Relaxed surfaces of Zn2CuGaSe4 (I-4)

Miller indices refer to the conventional cell with roughly a = 5.6 Å, c = 11.2 Å. A slab's termination, or an adsorbate's site, needn't be the most stable one. Unless it was free, the lattice is the bulk crystal's, which may come from another functional.

A (102) slab (6 Cu, 6 Ga, 24 Se and 12 Zn atoms), relaxed in r2SCAN with the first 16 atoms held:
48
Lattice="5.6221 0 0 0 15.9149 0 0 0 24.1407" pbc="T T F"
Se 1.411 2.008 11.049
Zn 0 0.007 11.086
Ga 0 3.985 11.086
Se 1.37 5.991 11.095
Cu 0 7.964 11.086
Se 1.4 9.916 11.099
Zn 0 11.943 11.086
Se 1.441 13.941 11.103
Se 4.222 7.98 13.038
Zn 2.811 1.999 13.076
Se 4.252 3.998 13.092
Zn 2.811 5.978 13.076
Ga 2.811 9.957 13.076
Se 4.181 11.962 13.085
Cu 2.811 13.935 13.076
Se 4.211 15.887 13.088
Se 1.495 1.992 6.78
Se 1.462 5.981 7.024
Se 1.423 9.91 6.97
Se 1.564 13.925 7.013
Zn 0.424 0.044 7.597
Zn 0.398 3.869 7.6
Cu 0.455 11.946 7.616
Ga 0.362 7.967 7.705
Cu 2.585 1.951 8.905
Zn 2.734 10.055 9.026
Ga 2.798 13.934 9.046
Se 4.149 0.058 9.119
Se 4.176 3.875 9.133
Zn 2.828 5.91 9.084
Se 4.227 11.962 9.069
Se 4.152 7.987 9.175
Se 1.317 2.067 15.041
Se 1.347 13.906 14.987
Se 1.366 5.917 15.062
Zn 5.61 8.03 15.122
Se 1.453 9.976 15.08
Ga 0.021 15.911 15.07
Cu 5.443 4.01 15.227
Zn 5.49 11.881 15.203
Zn 3.178 2.029 16.528
Ga 3.244 5.976 16.526
Zn 3.183 13.85 16.529
Cu 3.304 9.935 16.565
Se 4.337 0.017 17.102
Se 4.336 7.926 17.205
Se 4.241 4 17.315
Se 4.298 11.929 17.276

A (100) slab (4 Cu, 4 Ga, 16 Se and 8 Zn atoms), relaxed in r2SCAN:
32
Lattice="5.6221 0 0 0 11.2628 0 0 0 25.455" pbc="T T F"
Se 1.296 4.412 6.73
Se 4.246 1.288 6.885
Zn 0.043 2.895 7.971
Zn 2.526 4.971 8.535
Ga 3.164 0.596 8.719
Cu 0.008 8.48 9.342
Se 1.303 1.48 9.842
Se 4.318 4.128 9.868
Se 1.508 6.918 9.91
Se 4.066 9.954 9.964
Cu 2.817 2.79 11.172
Ga 5.574 5.62 11.296
Zn 2.76 8.413 11.406
Zn 0.059 11.251 11.367
Se 1.431 4.188 12.62
Se 4.156 1.432 12.694
Se 4.277 7.063 12.761
Se 1.38 9.819 12.835
Zn 0.051 2.782 14.049
Zn 2.752 5.619 14.088
Ga 2.859 11.252 14.159
Cu 5.616 8.422 14.283
Se 1.303 1.286 15.545
Se 4.367 4.323 15.491
Se 1.508 7.112 15.614
Se 4.115 9.76 15.587
Cu 2.803 2.849 16.113
Ga 5.269 6.228 16.736
Zn 0.285 10.603 16.92
Zn 2.768 8.527 17.484
Se 4.187 6.92 18.57
Se 1.515 10.043 18.725

A (110) slab (3 Cu, 3 Ga, 12 Se and 6 Zn atoms), relaxed in r2SCAN with the first 8 atoms held:
24
Lattice="6.8932 0 0 -2.3078 6.4954 0 0 0 24.1287" pbc="T T F"
Se 5.712 0.799 11.045
Cu 3.447 0 11.067
Zn -1.154 3.248 11.067
Se 1.145 4.093 11.088
Se 2.323 0.819 13.026
Zn 0 0 13.055
Ga 2.293 3.248 13.055
Se 4.591 4.032 13.083
Se 1.197 3.999 6.874
Se 5.822 0.818 7.054
Zn 1.459 6.212 7.573
Cu -0.782 3.079 7.664
Zn 2.217 3.275 8.888
Ga 0 0.018 8.992
Se 2.286 0.82 9.143
Se 4.563 4.082 9.116
Zn 3.457 0.008 15.036
Se 1.074 4.051 15.04
Se 5.744 0.919 15.092
Cu 5.577 3.418 15.199
Zn 2.626 3.053 16.534
Ga -2.002 6.203 16.503
Se 2.36 0.722 17.177
Se 4.648 4.032 17.358

A (103) slab (4 Cu, 4 Ga, 16 Se and 8 Zn atoms), relaxed in r2SCAN with the first 12 atoms held:
32
Lattice="5.6221 0 0 -2.8111 10.1406 0 0 0 26.2503" pbc="T T F"
Zn 2.811 0.79 10.973
Se 4.252 2.746 11.381
Zn 2.811 4.691 11.753
Se -1.4 6.661 12.109
Ga 2.811 8.592 12.534
Se 1.37 0.417 12.936
Cu 0 2.353 13.314
Se 1.4 4.265 13.709
Zn 0 6.255 14.095
Se 1.441 8.211 14.503
Zn 2.811 0.015 14.875
Se 4.222 1.986 15.231
Se 4.508 3.58 7.281
Cu 2.926 2.134 7.894
Se -1.262 7.425 7.861
Zn 3.26 5.389 8.314
Se 1.302 1.086 9.025
Zn 3.12 8.96 9.039
Ga -0.027 3.12 9.386
Se 1.361 5.102 9.798
Cu -0.237 7.005 10.001
Se 1.334 8.87 10.585
Ga 2.79 3.864 15.7
Se -1.516 5.919 16.005
Cu 2.682 7.828 16.608
Se -1.428 9.731 16.803
Zn -0.003 1.663 17.343
Zn 0.333 5.626 17.491
Se 1.521 3.567 17.702
Ga 0.481 9.52 18.26
Se 1.422 7.397 18.608
Se 4.273 1.181 19.25

A (110) slab (6 Cu, 6 Ga, 24 Se and 12 Zn atoms), relaxed in r2SCAN:
48
Lattice="7.9509 0 0 0 11.2628 0 0 0 26.1237" pbc="T T F"
Se 6.144 4.243 6.705
Se 2.173 4.152 6.984
Zn 0.131 5.183 7.676
Ga 4.236 4.898 7.892
Se 7.731 1.509 8.847
Se 3.98 1.483 8.943
Cu 5.822 3.072 8.869
Zn 1.85 2.635 8.99
Se 4.007 7.022 9.073
Se 0.098 7.067 9.184
Cu 2.083 8.208 9.671
Zn 5.986 8.171 9.668
Ga 3.991 0.22 10.933
Zn 7.928 0.298 10.85
Se 5.977 4.317 11.025
Se 1.973 4.212 11.059
Se 5.96 10.017 11.118
Se 1.999 10.052 11.058
Ga 0.055 5.643 11.229
Zn 3.924 5.677 11.237
Se 0.027 1.53 13.031
Se 3.976 1.549 12.993
Cu 5.956 8.552 13.031
Cu 1.995 2.921 13.093
Zn 5.98 2.953 13.067
Se 3.975 7.18 13.13
Se 7.924 7.161 13.093
Zn 1.971 8.585 13.057
Zn 4.027 0.046 14.887
Ga 7.896 0.011 14.895
Se 1.99 4.385 15.006
Se 5.952 4.42 15.066
Se 5.978 9.843 15.065
Se 1.974 9.948 15.099
Ga 3.96 5.851 15.191
Zn 0.023 5.93 15.274
Zn 1.964 2.54 16.456
Cu 5.868 2.577 16.453
Se 7.853 1.436 16.94
Se 3.944 1.391 17.051
Zn 6.101 8.267 17.134
Se 3.971 7.114 17.18
Se 0.22 7.141 17.277
Cu 2.129 8.703 17.255
Ga 3.715 10.529 18.231
Zn 7.82 10.814 18.447
Se 5.778 9.784 19.14
Se 1.806 9.874 19.419
